Relaxed structures from a DFT study of an adlayer of PhEt on Mo(111)

They can include metastable forms and reference structures, such as a clean host or a free molecule. Learned potentials proposed many of the starting structures, and made any amorphous part.

A slab (C8H10Mo84), relaxed in rev-vdW-DF2 with the first 42 atoms held:
102
Lattice="11.7814 0 0 -5.8907 10.203 0 0 0 30" pbc="T T F"
Mo 9.257 0.486 6
Mo 1.683 1.943 6
Mo 5.891 3.401 6
Mo -1.683 4.859 6
Mo 2.525 6.316 6
Mo 6.732 7.774 6
Mo -0.841 9.231 6
Mo 6.732 0.972 6.909
Mo -0.841 2.429 6.909
Mo 3.366 3.887 6.909
Mo 7.574 5.344 6.909
Mo 0 6.802 6.909
Mo 4.208 8.26 6.909
Mo -3.366 9.717 6.909
Mo 0 0 7.818
Mo 4.208 1.458 7.818
Mo 8.415 2.915 7.818
Mo 0.842 4.373 7.818
Mo 5.049 5.83 7.818
Mo -2.525 7.288 7.818
Mo 1.683 8.745 7.818
Mo 9.257 0.486 8.727
Mo 1.683 1.943 8.727
Mo 5.891 3.401 8.727
Mo -1.683 4.859 8.727
Mo 2.525 6.316 8.727
Mo 6.732 7.774 8.727
Mo -0.841 9.231 8.727
Mo 6.732 0.972 9.636
Mo -0.841 2.429 9.636
Mo 3.366 3.887 9.636
Mo 7.574 5.344 9.636
Mo 0 6.802 9.636
Mo 4.208 8.26 9.636
Mo -3.366 9.717 9.636
Mo 0 0 10.545
Mo 4.208 1.458 10.545
Mo 8.415 2.915 10.545
Mo 0.842 4.373 10.545
Mo 5.049 5.83 10.545
Mo -2.525 7.288 10.545
Mo 1.683 8.745 10.545
Mo 9.257 0.482 11.468
Mo 1.68 1.942 11.464
Mo 5.89 3.402 11.465
Mo -1.684 4.858 11.455
Mo 2.527 6.317 11.466
Mo 6.727 7.777 11.466
Mo -0.838 9.231 11.465
Mo 6.735 0.96 12.392
Mo -0.844 2.427 12.402
Mo 3.37 3.885 12.39
Mo 7.574 5.34 12.4
Mo -0.001 6.797 12.398
Mo 4.202 8.255 12.387
Mo -3.372 9.714 12.389
Mo 11.764 0.02 13.309
Mo 4.206 1.455 13.295
Mo 8.41 2.909 13.277
Mo 0.837 4.369 13.271
Mo 5.068 5.825 13.308
Mo -2.529 7.292 13.269
Mo 1.664 8.724 13.307
Mo -1.693 4.855 14.165
Mo 2.52 6.305 14.241
Mo -0.857 9.212 14.247
Mo 9.232 0.483 14.265
Mo 1.678 1.955 14.251
Mo 5.903 3.394 14.253
Mo 6.727 7.782 14.259
Mo 6.709 0.94 15.023
Mo 3.382 3.886 15.011
Mo 4.193 8.253 15.015
Mo -3.382 9.743 15.013
Mo -0.852 2.449 15.116
Mo 7.593 5.338 15.113
Mo -0.03 6.766 15.116
Mo 4.203 1.45 15.744
Mo 8.406 2.894 15.77
Mo 0.842 4.378 15.767
Mo 5.018 5.839 15.753
Mo -2.553 7.308 15.755
Mo 1.711 8.764 15.788
Mo 5.881 10.166 15.756
H 2.121 7.234 17.44
C -1.937 3.463 17.538
C -0.561 3.966 17.527
C 8.735 4.383 17.537
C -0.273 5.405 17.543
C -2.791 5.82 17.522
C -1.427 6.326 17.508
H 9.697 2.516 18.075
H 0.145 3.345 18.099
H 7.826 4.068 18.067
H -3.527 6.431 18.062
H -1.283 7.258 18.073
H 0.653 7.989 18.234
C 1.44 7.22 18.327
H 1.697 5.084 18.391
C 0.866 5.811 18.486
H 2.064 7.495 19.19
H 0.491 5.698 19.524

A slab (C8H10Mo84), relaxed in rev-vdW-DF2 with the first 42 atoms held:
102
Lattice="11.7814 0 0 -5.8907 10.203 0 0 0 30" pbc="T T F"
Mo 9.257 0.486 6
Mo 1.683 1.943 6
Mo 5.891 3.401 6
Mo -1.683 4.859 6
Mo 2.525 6.316 6
Mo 6.732 7.774 6
Mo -0.841 9.231 6
Mo 6.732 0.972 6.909
Mo -0.841 2.429 6.909
Mo 3.366 3.887 6.909
Mo 7.574 5.344 6.909
Mo 0 6.802 6.909
Mo 4.208 8.26 6.909
Mo -3.366 9.717 6.909
Mo 0 0 7.818
Mo 4.208 1.458 7.818
Mo 8.415 2.915 7.818
Mo 0.842 4.373 7.818
Mo 5.049 5.83 7.818
Mo -2.525 7.288 7.818
Mo 1.683 8.745 7.818
Mo 9.257 0.486 8.727
Mo 1.683 1.943 8.727
Mo 5.891 3.401 8.727
Mo -1.683 4.859 8.727
Mo 2.525 6.316 8.727
Mo 6.732 7.774 8.727
Mo -0.841 9.231 8.727
Mo 6.732 0.972 9.636
Mo -0.841 2.429 9.636
Mo 3.366 3.887 9.636
Mo 7.574 5.344 9.636
Mo 0 6.802 9.636
Mo 4.208 8.26 9.636
Mo -3.366 9.717 9.636
Mo 0 0 10.545
Mo 4.208 1.458 10.545
Mo 8.415 2.915 10.545
Mo 0.842 4.373 10.545
Mo 5.049 5.83 10.545
Mo -2.525 7.288 10.545
Mo 1.683 8.745 10.545
Mo 9.257 0.483 11.468
Mo 1.681 1.943 11.464
Mo 5.891 3.402 11.465
Mo -1.684 4.858 11.455
Mo 2.528 6.317 11.466
Mo 6.728 7.778 11.466
Mo -0.838 9.232 11.465
Mo 6.735 0.961 12.393
Mo -0.843 2.428 12.402
Mo 3.371 3.885 12.39
Mo 7.574 5.341 12.4
Mo -0.001 6.798 12.398
Mo 4.202 8.256 12.387
Mo -3.372 9.715 12.388
Mo 11.765 0.02 13.309
Mo 4.207 1.456 13.295
Mo 8.411 2.91 13.278
Mo 0.838 4.37 13.271
Mo 5.068 5.826 13.308
Mo -2.529 7.292 13.269
Mo 1.665 8.724 13.307
Mo -1.692 4.856 14.165
Mo 2.52 6.305 14.24
Mo -0.856 9.213 14.247
Mo 9.232 0.484 14.265
Mo 1.679 1.956 14.25
Mo 5.904 3.394 14.254
Mo 6.727 7.783 14.258
Mo 6.711 0.942 15.024
Mo 3.383 3.886 15.011
Mo 4.194 8.254 15.015
Mo -3.381 9.744 15.012
Mo -0.851 2.449 15.115
Mo 7.594 5.339 15.113
Mo -0.03 6.766 15.118
Mo 4.204 1.451 15.744
Mo 8.41 2.898 15.773
Mo 0.845 4.379 15.767
Mo 5.02 5.84 15.753
Mo -2.554 7.31 15.754
Mo 1.712 8.766 15.789
Mo 5.881 10.167 15.756
H 2.135 7.241 17.427
C -1.929 3.473 17.541
C -0.553 3.977 17.531
C 8.743 4.392 17.54
C -0.264 5.415 17.542
C -2.784 5.829 17.523
C -1.42 6.335 17.505
H 9.704 2.526 18.077
H 0.153 3.356 18.103
H 7.833 4.077 18.068
H -3.518 6.44 18.065
H -1.276 7.268 18.07
H 0.661 8.003 18.209
C 1.449 7.235 18.312
H 1.706 5.099 18.391
C 0.875 5.827 18.481
H 2.07 7.519 19.174
H 0.5 5.723 19.52

A slab (C8H10Mo84), relaxed in rev-vdW-DF2 with the first 42 atoms held:
102
Lattice="11.7814 0 0 -5.8907 10.203 0 0 0 30" pbc="T T F"
Mo 9.257 0.486 6
Mo 1.683 1.943 6
Mo 5.891 3.401 6
Mo -1.683 4.859 6
Mo 2.525 6.316 6
Mo 6.732 7.774 6
Mo -0.841 9.231 6
Mo 6.732 0.972 6.909
Mo -0.841 2.429 6.909
Mo 3.366 3.887 6.909
Mo 7.574 5.344 6.909
Mo 0 6.802 6.909
Mo 4.208 8.26 6.909
Mo -3.366 9.717 6.909
Mo 0 0 7.818
Mo 4.208 1.458 7.818
Mo 8.415 2.915 7.818
Mo 0.842 4.373 7.818
Mo 5.049 5.83 7.818
Mo -2.525 7.288 7.818
Mo 1.683 8.745 7.818
Mo 9.257 0.486 8.727
Mo 1.683 1.943 8.727
Mo 5.891 3.401 8.727
Mo -1.683 4.859 8.727
Mo 2.525 6.316 8.727
Mo 6.732 7.774 8.727
Mo -0.841 9.231 8.727
Mo 6.732 0.972 9.636
Mo -0.841 2.429 9.636
Mo 3.366 3.887 9.636
Mo 7.574 5.344 9.636
Mo 0 6.802 9.636
Mo 4.208 8.26 9.636
Mo -3.366 9.717 9.636
Mo 0 0 10.545
Mo 4.208 1.458 10.545
Mo 8.415 2.915 10.545
Mo 0.842 4.373 10.545
Mo 5.049 5.83 10.545
Mo -2.525 7.288 10.545
Mo 1.683 8.745 10.545
Mo 9.253 0.485 11.465
Mo 1.682 1.946 11.465
Mo 5.89 3.401 11.456
Mo -1.681 4.857 11.468
Mo 2.521 6.318 11.466
Mo 6.735 7.774 11.464
Mo -0.843 9.227 11.465
Mo 6.73 0.971 12.398
Mo -0.84 2.428 12.394
Mo 3.365 3.885 12.402
Mo 7.573 5.338 12.401
Mo -0.002 6.793 12.389
Mo 4.2 8.256 12.39
Mo -3.364 9.711 12.39
Mo 11.777 -0.001 13.291
Mo 4.204 1.458 13.276
Mo 8.41 2.91 13.279
Mo 0.86 4.366 13.314
Mo 5.044 5.833 13.27
Mo -2.544 7.268 13.308
Mo 1.667 8.763 13.304
Mo 9.247 0.508 14.25
Mo 5.886 3.405 14.169
Mo 6.709 7.763 14.248
Mo 1.701 1.938 14.251
Mo -1.694 4.841 14.26
Mo 2.521 6.32 14.263
Mo -0.864 9.223 14.256
Mo -0.82 2.42 15.016
Mo -0.012 6.792 15.013
Mo 4.184 8.29 15.014
Mo -3.385 9.7 15.015
Mo 6.713 0.983 15.096
Mo 3.39 3.878 15.126
Mo 7.554 5.317 15.117
Mo 5.892 10.198 15.74
Mo 4.215 1.435 15.772
Mo 8.408 2.92 15.797
Mo 0.804 4.385 15.761
Mo 5.024 5.859 15.758
Mo -2.505 7.307 15.756
Mo 1.668 8.712 15.751
C 4.508 2.92 17.533
C 7.23 3.944 17.548
C 4.743 4.365 17.531
C 6.101 4.876 17.537
C 5.634 2.004 17.555
C 7.006 2.515 17.585
H 9.076 1.83 17.818
H 7.848 0.606 18.109
H 5.484 1.065 18.107
H 3.608 2.595 18.074
H 8.123 4.31 18.072
H 3.995 4.961 18.071
H 6.265 5.815 18.085
C 8.063 1.676 18.283
C 8.188 1.958 19.787
H 8.487 2.999 19.977
H 8.941 1.299 20.243
H 7.224 1.787 20.288

A slab (C8H10Mo84), relaxed in rev-vdW-DF2 with the first 42 atoms held:
102
Lattice="11.7814 0 0 -5.8907 10.203 0 0 0 30" pbc="T T F"
Mo 9.257 0.486 6
Mo 1.683 1.943 6
Mo 5.891 3.401 6
Mo -1.683 4.859 6
Mo 2.525 6.316 6
Mo 6.732 7.774 6
Mo -0.841 9.231 6
Mo 6.732 0.972 6.909
Mo -0.841 2.429 6.909
Mo 3.366 3.887 6.909
Mo 7.574 5.344 6.909
Mo 0 6.802 6.909
Mo 4.208 8.26 6.909
Mo -3.366 9.717 6.909
Mo 0 0 7.818
Mo 4.208 1.458 7.818
Mo 8.415 2.915 7.818
Mo 0.842 4.373 7.818
Mo 5.049 5.83 7.818
Mo -2.525 7.288 7.818
Mo 1.683 8.745 7.818
Mo 9.257 0.486 8.727
Mo 1.683 1.943 8.727
Mo 5.891 3.401 8.727
Mo -1.683 4.859 8.727
Mo 2.525 6.316 8.727
Mo 6.732 7.774 8.727
Mo -0.841 9.231 8.727
Mo 6.732 0.972 9.636
Mo -0.841 2.429 9.636
Mo 3.366 3.887 9.636
Mo 7.574 5.344 9.636
Mo 0 6.802 9.636
Mo 4.208 8.26 9.636
Mo -3.366 9.717 9.636
Mo 0 0 10.545
Mo 4.208 1.458 10.545
Mo 8.415 2.915 10.545
Mo 0.842 4.373 10.545
Mo 5.049 5.83 10.545
Mo -2.525 7.288 10.545
Mo 1.683 8.745 10.545
Mo 9.258 0.485 11.47
Mo 1.684 1.944 11.461
Mo 5.889 3.401 11.465
Mo -1.686 4.858 11.465
Mo 2.527 6.319 11.47
Mo 6.731 7.776 11.469
Mo -0.841 9.231 11.465
Mo 6.732 0.958 12.392
Mo -0.843 2.421 12.384
Mo 3.368 3.892 12.387
Mo 7.567 5.34 12.392
Mo 0.002 6.8 12.395
Mo 4.198 8.248 12.378
Mo -3.371 9.716 12.383
Mo 4.209 1.456 13.289
Mo 8.405 2.917 13.295
Mo 0.834 4.369 13.284
Mo 5.031 5.859 13.295
Mo -2.525 7.285 13.292
Mo 1.708 8.734 13.299
Mo 5.87 10.185 13.303
Mo 9.248 0.48 14.23
Mo 1.686 1.945 14.245
Mo 2.506 6.301 14.24
Mo 6.723 7.771 14.229
Mo 5.879 3.408 14.257
Mo -1.697 4.854 14.269
Mo -0.843 9.23 14.263
Mo 6.733 0.963 15.02
Mo -0.845 2.41 15.021
Mo 3.356 3.891 15.022
Mo 7.555 5.354 15.022
Mo 0.003 6.789 15.027
Mo -3.386 9.721 15.015
Mo 4.222 8.279 15.158
Mo 4.199 1.452 15.741
Mo 8.393 2.925 15.739
Mo 0.813 4.33 15.743
Mo -2.524 7.291 15.737
Mo 0.077 0.102 15.809
Mo 5.012 5.75 15.833
Mo 1.591 8.706 15.835
C 4.668 8.816 17.29
C 5.125 7.449 17.476
C 3.247 9.045 17.486
H 6.206 7.319 17.606
H 2.944 10.09 17.62
H 5.353 9.623 17.701
H 1.385 5.26 17.813
C 4.241 6.426 17.988
C 2.384 8.002 17.987
C 2.877 6.696 18.232
H 4.685 5.528 18.436
H 1.426 8.281 18.446
C 1.94 5.641 18.723
H 3.235 3.888 18.787
H 1.144 6.106 19.328
C 2.552 4.446 19.445
H 1.762 3.749 19.76
H 3.107 4.763 20.34

A slab (C16H20Mo84), relaxed in rev-vdW-DF2 with the first 42 atoms held:
120
Lattice="11.7814 0 0 -5.8907 10.203 0 0 0 30" pbc="T T F"
Mo 9.257 0.486 6
Mo 1.683 1.943 6
Mo 5.891 3.401 6
Mo -1.683 4.859 6
Mo 2.525 6.316 6
Mo 6.732 7.774 6
Mo -0.841 9.231 6
Mo 6.732 0.972 6.909
Mo -0.841 2.429 6.909
Mo 3.366 3.887 6.909
Mo 7.574 5.344 6.909
Mo 0 6.802 6.909
Mo 4.208 8.26 6.909
Mo -3.366 9.717 6.909
Mo 0 0 7.818
Mo 4.208 1.458 7.818
Mo 8.415 2.915 7.818
Mo 0.842 4.373 7.818
Mo 5.049 5.83 7.818
Mo -2.525 7.288 7.818
Mo 1.683 8.745 7.818
Mo 9.257 0.486 8.727
Mo 1.683 1.943 8.727
Mo 5.891 3.401 8.727
Mo -1.683 4.859 8.727
Mo 2.525 6.316 8.727
Mo 6.732 7.774 8.727
Mo -0.841 9.231 8.727
Mo 6.732 0.972 9.636
Mo -0.841 2.429 9.636
Mo 3.366 3.887 9.636
Mo 7.574 5.344 9.636
Mo 0 6.802 9.636
Mo 4.208 8.26 9.636
Mo -3.366 9.717 9.636
Mo 0 0 10.545
Mo 4.208 1.458 10.545
Mo 8.415 2.915 10.545
Mo 0.842 4.373 10.545
Mo 5.049 5.83 10.545
Mo -2.525 7.288 10.545
Mo 1.683 8.745 10.545
Mo 9.255 0.481 11.465
Mo 1.684 1.949 11.466
Mo 5.89 3.398 11.454
Mo -1.676 4.861 11.472
Mo 2.521 6.319 11.478
Mo 6.729 7.773 11.454
Mo -0.842 9.222 11.472
Mo 6.736 0.957 12.395
Mo -0.827 2.435 12.388
Mo 3.361 3.885 12.394
Mo 7.576 5.342 12.388
Mo 0.013 6.795 12.374
Mo 4.192 8.257 12.377
Mo -3.371 9.706 12.371
Mo 11.771 0.004 13.292
Mo 4.205 1.458 13.271
Mo 8.418 2.902 13.271
Mo 0.857 4.396 13.315
Mo 5.044 5.822 13.275
Mo -2.524 7.266 13.311
Mo 1.652 8.736 13.325
Mo 5.897 3.389 14.143
Mo 9.239 0.493 14.222
Mo 1.69 1.954 14.218
Mo -1.676 4.851 14.199
Mo 2.53 6.313 14.222
Mo 6.693 7.766 14.195
Mo -0.863 9.224 14.198
Mo -0.812 2.441 15.019
Mo 4.185 8.275 15.005
Mo -3.405 9.693 15.003
Mo 6.716 0.966 15.126
Mo 3.396 3.884 15.124
Mo 7.565 5.322 15.095
Mo -0.048 6.804 15.135
Mo 4.187 1.426 15.746
Mo 5.872 10.19 15.74
Mo 8.429 2.902 15.753
Mo 5.077 5.815 15.771
Mo -2.697 7.348 15.814
Mo 0.884 4.374 15.902
Mo 1.757 8.73 15.865
C -0.828 6.984 17.231
C 0.173 8.028 17.445
C 5.64 1.905 17.502
C 7.016 2.406 17.524
C 4.535 2.852 17.506
C 7.273 3.833 17.541
C 4.805 4.293 17.506
H -1.189 4.867 17.521
C -0.389 5.611 17.452
H -0.229 9.043 17.545
H 1.277 3.17 17.619
C 6.167 4.801 17.55
H -1.851 7.238 17.679
H 4.062 4.892 18.048
H 5.702 6.881 18.027
H 5.476 0.986 18.082
H 7.737 1.778 18.066
H 3.651 2.542 18.081
H 8.16 4.153 18.11
C 0.892 5.316 18.056
C 1.435 7.715 18.068
H 7.396 6.453 18.182
C 1.778 6.378 18.335
C 6.377 6.065 18.376
C 1.172 3.901 18.501
H 2.027 8.511 18.534
H 2.723 6.167 18.84
H -0.86 3.212 18.927
H 2.166 3.87 18.974
C 0.12 3.275 19.423
H 0.414 2.252 19.7
C 6.164 5.853 19.881
H 5.131 5.544 20.101
H 0.01 3.872 20.341
H 6.833 5.065 20.259
H 6.37 6.778 20.441

A slab (C16H20Mo84), relaxed in rev-vdW-DF2 with the first 42 atoms held:
120
Lattice="11.7814 0 0 -5.8907 10.203 0 0 0 30" pbc="T T F"
Mo 9.257 0.486 6
Mo 1.683 1.943 6
Mo 5.891 3.401 6
Mo -1.683 4.859 6
Mo 2.525 6.316 6
Mo 6.732 7.774 6
Mo -0.841 9.231 6
Mo 6.732 0.972 6.909
Mo -0.841 2.429 6.909
Mo 3.366 3.887 6.909
Mo 7.574 5.344 6.909
Mo 0 6.802 6.909
Mo 4.208 8.26 6.909
Mo -3.366 9.717 6.909
Mo 0 0 7.818
Mo 4.208 1.458 7.818
Mo 8.415 2.915 7.818
Mo 0.842 4.373 7.818
Mo 5.049 5.83 7.818
Mo -2.525 7.288 7.818
Mo 1.683 8.745 7.818
Mo 9.257 0.486 8.727
Mo 1.683 1.943 8.727
Mo 5.891 3.401 8.727
Mo -1.683 4.859 8.727
Mo 2.525 6.316 8.727
Mo 6.732 7.774 8.727
Mo -0.841 9.231 8.727
Mo 6.732 0.972 9.636
Mo -0.841 2.429 9.636
Mo 3.366 3.887 9.636
Mo 7.574 5.344 9.636
Mo 0 6.802 9.636
Mo 4.208 8.26 9.636
Mo -3.366 9.717 9.636
Mo 0 0 10.545
Mo 4.208 1.458 10.545
Mo 8.415 2.915 10.545
Mo 0.842 4.373 10.545
Mo 5.049 5.83 10.545
Mo -2.525 7.288 10.545
Mo 1.683 8.745 10.545
Mo 9.255 0.485 11.458
Mo 1.681 1.934 11.473
Mo 5.888 3.398 11.467
Mo -1.683 4.863 11.462
Mo 2.525 6.313 11.455
Mo 6.741 7.776 11.472
Mo -0.846 9.232 11.477
Mo 6.717 0.972 12.379
Mo -0.843 2.414 12.373
Mo 3.369 3.873 12.395
Mo 7.584 5.348 12.382
Mo -0.003 6.801 12.392
Mo 4.21 8.258 12.389
Mo -3.354 9.711 12.375
Mo 4.174 1.451 13.31
Mo 8.405 2.917 13.292
Mo 0.841 4.371 13.275
Mo 5.049 5.817 13.272
Mo -2.507 7.31 13.325
Mo 1.677 8.743 13.274
Mo 5.894 10.178 13.318
Mo 2.527 6.309 14.144
Mo 9.219 0.477 14.204
Mo 1.676 1.934 14.201
Mo 5.868 3.404 14.219
Mo -1.676 4.858 14.211
Mo 6.733 7.761 14.205
Mo -0.838 9.242 14.219
Mo 6.704 0.988 15.011
Mo -0.875 2.394 15.002
Mo 7.602 5.35 15.015
Mo 3.343 3.898 15.135
Mo 0.025 6.799 15.116
Mo 4.196 8.242 15.096
Mo -3.409 9.708 15.14
Mo 8.414 2.91 15.74
Mo 11.642 0.032 15.816
Mo 0.803 4.349 15.751
Mo 5.059 5.827 15.753
Mo 1.699 8.737 15.771
Mo 4.275 1.434 15.903
Mo -2.484 7.24 15.853
C -4.129 9.881 17.26
C -3.523 8.56 17.446
C 2.636 0.821 17.497
H 4.954 2.572 17.526
C 2.252 4.834 17.497
C 3.633 5.334 17.507
C 1.148 5.785 17.511
C 3.889 6.764 17.532
C 1.422 7.224 17.519
H 2.135 1.786 17.611
H -4.233 7.723 17.552
C 2.781 7.727 17.561
H -5.173 9.993 17.703
C 3.962 0.661 18.048
H 0.67 7.824 18.047
C -2.215 8.427 18.041
H 2.357 9.83 17.969
H 2.09 3.921 18.088
H 4.347 4.722 18.076
H 0.258 5.482 18.081
H 4.777 7.078 18.101
H 4.034 9.367 18.169
C -1.428 9.564 18.285
C 4.687 1.926 18.445
C 3.004 9.007 18.357
H -1.915 7.471 18.487
H 6.719 1.18 18.64
H -0.442 9.455 18.737
H 3.985 2.581 18.992
C 5.988 1.762 19.221
H 6.437 2.745 19.424
C 2.759 8.845 19.863
H 1.717 8.561 20.073
H 5.815 1.256 20.183
H 3.408 8.058 20.275
H 2.972 9.784 20.397

A slab (C16H20Mo84), relaxed in rev-vdW-DF2 with the first 42 atoms held:
120
Lattice="11.7814 0 0 -5.8907 10.203 0 0 0 30" pbc="T T F"
Mo 9.257 0.486 6
Mo 1.683 1.943 6
Mo 5.891 3.401 6
Mo -1.683 4.859 6
Mo 2.525 6.316 6
Mo 6.732 7.774 6
Mo -0.841 9.231 6
Mo 6.732 0.972 6.909
Mo -0.841 2.429 6.909
Mo 3.366 3.887 6.909
Mo 7.574 5.344 6.909
Mo 0 6.802 6.909
Mo 4.208 8.26 6.909
Mo -3.366 9.717 6.909
Mo 0 0 7.818
Mo 4.208 1.458 7.818
Mo 8.415 2.915 7.818
Mo 0.842 4.373 7.818
Mo 5.049 5.83 7.818
Mo -2.525 7.288 7.818
Mo 1.683 8.745 7.818
Mo 9.257 0.486 8.727
Mo 1.683 1.943 8.727
Mo 5.891 3.401 8.727
Mo -1.683 4.859 8.727
Mo 2.525 6.316 8.727
Mo 6.732 7.774 8.727
Mo -0.841 9.231 8.727
Mo 6.732 0.972 9.636
Mo -0.841 2.429 9.636
Mo 3.366 3.887 9.636
Mo 7.574 5.344 9.636
Mo 0 6.802 9.636
Mo 4.208 8.26 9.636
Mo -3.366 9.717 9.636
Mo 0 0 10.545
Mo 4.208 1.458 10.545
Mo 8.415 2.915 10.545
Mo 0.842 4.373 10.545
Mo 5.049 5.83 10.545
Mo -2.525 7.288 10.545
Mo 1.683 8.745 10.545
Mo 9.255 0.481 11.466
Mo 1.684 1.949 11.466
Mo 5.89 3.4 11.454
Mo -1.678 4.859 11.475
Mo 2.52 6.319 11.477
Mo 6.729 7.774 11.453
Mo -0.843 9.221 11.472
Mo 6.737 0.959 12.393
Mo -0.826 2.434 12.39
Mo 3.36 3.886 12.395
Mo 7.578 5.342 12.388
Mo 0.011 6.792 12.375
Mo 4.19 8.257 12.374
Mo -3.369 9.709 12.371
Mo 11.774 0.005 13.291
Mo 4.205 1.462 13.274
Mo 8.417 2.902 13.273
Mo 0.856 4.396 13.316
Mo 5.043 5.825 13.271
Mo -2.527 7.265 13.314
Mo 1.651 8.732 13.323
Mo 5.902 3.397 14.144
Mo 9.241 0.493 14.221
Mo 1.697 1.956 14.218
Mo -1.684 4.848 14.204
Mo 2.526 6.31 14.221
Mo 6.693 7.771 14.194
Mo -0.866 9.218 14.196
Mo -0.808 2.438 15.018
Mo 4.179 8.28 15.004
Mo -3.397 9.699 15.004
Mo 6.711 0.955 15.101
Mo 3.401 3.882 15.132
Mo 7.562 5.321 15.109
Mo -0.051 6.803 15.137
Mo 5.884 10.189 15.738
Mo 4.211 1.433 15.753
Mo 8.415 2.894 15.767
Mo 5.067 5.848 15.753
Mo -2.702 7.354 15.816
Mo 0.886 4.367 15.903
Mo 1.751 8.73 15.862
C -0.838 6.963 17.23
C 0.18 7.994 17.441
C 5.653 1.958 17.519
C 4.538 2.896 17.498
C 7.277 3.879 17.538
C 4.799 4.34 17.5
C 6.163 4.832 17.52
H -1.226 4.85 17.511
C -0.417 5.585 17.452
H -0.209 9.015 17.54
C 7.034 2.451 17.567
H 1.229 3.13 17.613
H -1.858 7.23 17.678
H 9.082 1.78 17.913
H 4.065 4.942 18.049
H 7.857 0.541 18.105
H 5.483 1.042 18.106
H 3.652 2.582 18.067
H 8.165 4.228 18.086
C 0.855 5.272 18.062
H 6.335 5.757 18.087
C 1.431 7.662 18.076
C 8.053 1.609 18.317
C 1.753 6.324 18.349
C 1.122 3.853 18.501
H 2.036 8.447 18.543
H -0.922 3.196 18.905
H 2.687 6.101 18.869
H 2.111 3.812 18.984
C 0.056 3.229 19.407
H 0.328 2.196 19.666
C 8.069 1.858 19.832
H 8.337 2.9 20.063
H 8.797 1.2 20.329
H 7.075 1.664 20.263
H -0.049 3.81 20.335

A slab (C16H20Mo84), relaxed in rev-vdW-DF2 with the first 42 atoms held:
120
Lattice="11.7814 0 0 -5.8907 10.203 0 0 0 30" pbc="T T F"
Mo 9.257 0.486 6
Mo 1.683 1.943 6
Mo 5.891 3.401 6
Mo -1.683 4.859 6
Mo 2.525 6.316 6
Mo 6.732 7.774 6
Mo -0.841 9.231 6
Mo 6.732 0.972 6.909
Mo -0.841 2.429 6.909
Mo 3.366 3.887 6.909
Mo 7.574 5.344 6.909
Mo 0 6.802 6.909
Mo 4.208 8.26 6.909
Mo -3.366 9.717 6.909
Mo 0 0 7.818
Mo 4.208 1.458 7.818
Mo 8.415 2.915 7.818
Mo 0.842 4.373 7.818
Mo 5.049 5.83 7.818
Mo -2.525 7.288 7.818
Mo 1.683 8.745 7.818
Mo 9.257 0.486 8.727
Mo 1.683 1.943 8.727
Mo 5.891 3.401 8.727
Mo -1.683 4.859 8.727
Mo 2.525 6.316 8.727
Mo 6.732 7.774 8.727
Mo -0.841 9.231 8.727
Mo 6.732 0.972 9.636
Mo -0.841 2.429 9.636
Mo 3.366 3.887 9.636
Mo 7.574 5.344 9.636
Mo 0 6.802 9.636
Mo 4.208 8.26 9.636
Mo -3.366 9.717 9.636
Mo 0 0 10.545
Mo 4.208 1.458 10.545
Mo 8.415 2.915 10.545
Mo 0.842 4.373 10.545
Mo 5.049 5.83 10.545
Mo -2.525 7.288 10.545
Mo 1.683 8.745 10.545
Mo 9.253 0.487 11.478
Mo 1.679 1.942 11.455
Mo 5.891 3.391 11.471
Mo -1.685 4.856 11.467
Mo 2.522 6.322 11.464
Mo 6.733 7.771 11.455
Mo -0.834 9.232 11.474
Mo 6.745 0.964 12.372
Mo -0.859 2.429 12.376
Mo 3.359 3.875 12.367
Mo 7.579 5.332 12.395
Mo 0.012 6.81 12.391
Mo 4.203 8.258 12.394
Mo -3.362 9.713 12.389
Mo 4.21 1.434 13.312
Mo 8.382 2.908 13.319
Mo 0.828 4.378 13.293
Mo 5.045 5.829 13.265
Mo -2.522 7.277 13.28
Mo 1.702 8.767 13.321
Mo 5.884 10.195 13.275
Mo 6.741 7.757 14.144
Mo 9.263 0.487 14.221
Mo 1.643 1.942 14.196
Mo 5.874 3.396 14.188
Mo -1.706 4.866 14.229
Mo 2.529 6.325 14.21
Mo -0.836 9.224 14.211
Mo -0.862 2.445 15.008
Mo 3.325 3.856 14.996
Mo 0.034 6.812 15.023
Mo 6.685 0.976 15.135
Mo 7.559 5.347 15.134
Mo 4.243 8.251 15.123
Mo -3.377 9.706 15.089
Mo 0.829 4.36 15.745
Mo 5.005 5.786 15.733
Mo 4.044 1.509 15.817
Mo -2.528 7.283 15.779
Mo -5.859 10.199 15.761
Mo 8.494 2.904 15.87
Mo 1.72 8.745 15.889
C 5.939 1.209 17.237
C 0.587 10.069 17.43
C 6.865 2.309 17.482
C 6.411 6.253 17.488
C 7.798 6.725 17.512
C 5.321 7.223 17.483
C 5.615 8.659 17.49
C -4.792 9.112 17.531
H -0.161 9.274 17.51
H 6.412 3.3 17.575
C -3.69 8.145 17.576
H 4.897 1.379 17.684
H 2.212 7.675 17.726
H 4.893 9.285 18.028
C 1.879 9.845 18.048
C 8.153 2.069 18.072
H 6.225 5.348 18.085
H -3.288 6.074 18.061
H 4.43 6.924 18.051
H -1.606 7.946 18.128
H -4.609 10.034 18.102
H -2.253 9.595 18.241
C 8.59 0.75 18.326
C -2.502 8.535 18.437
H 8.699 2.9 18.538
C 2.202 8.461 18.555
H 9.553 0.601 18.82
H 3.232 8.456 18.941
H 0.221 7.841 19.245
C 1.247 7.923 19.627
C -2.738 8.319 19.939
H 1.562 6.921 19.954
H -2.904 7.255 20.167
H -3.628 8.876 20.268
H 1.238 8.593 20.5
H -1.877 8.667 20.529
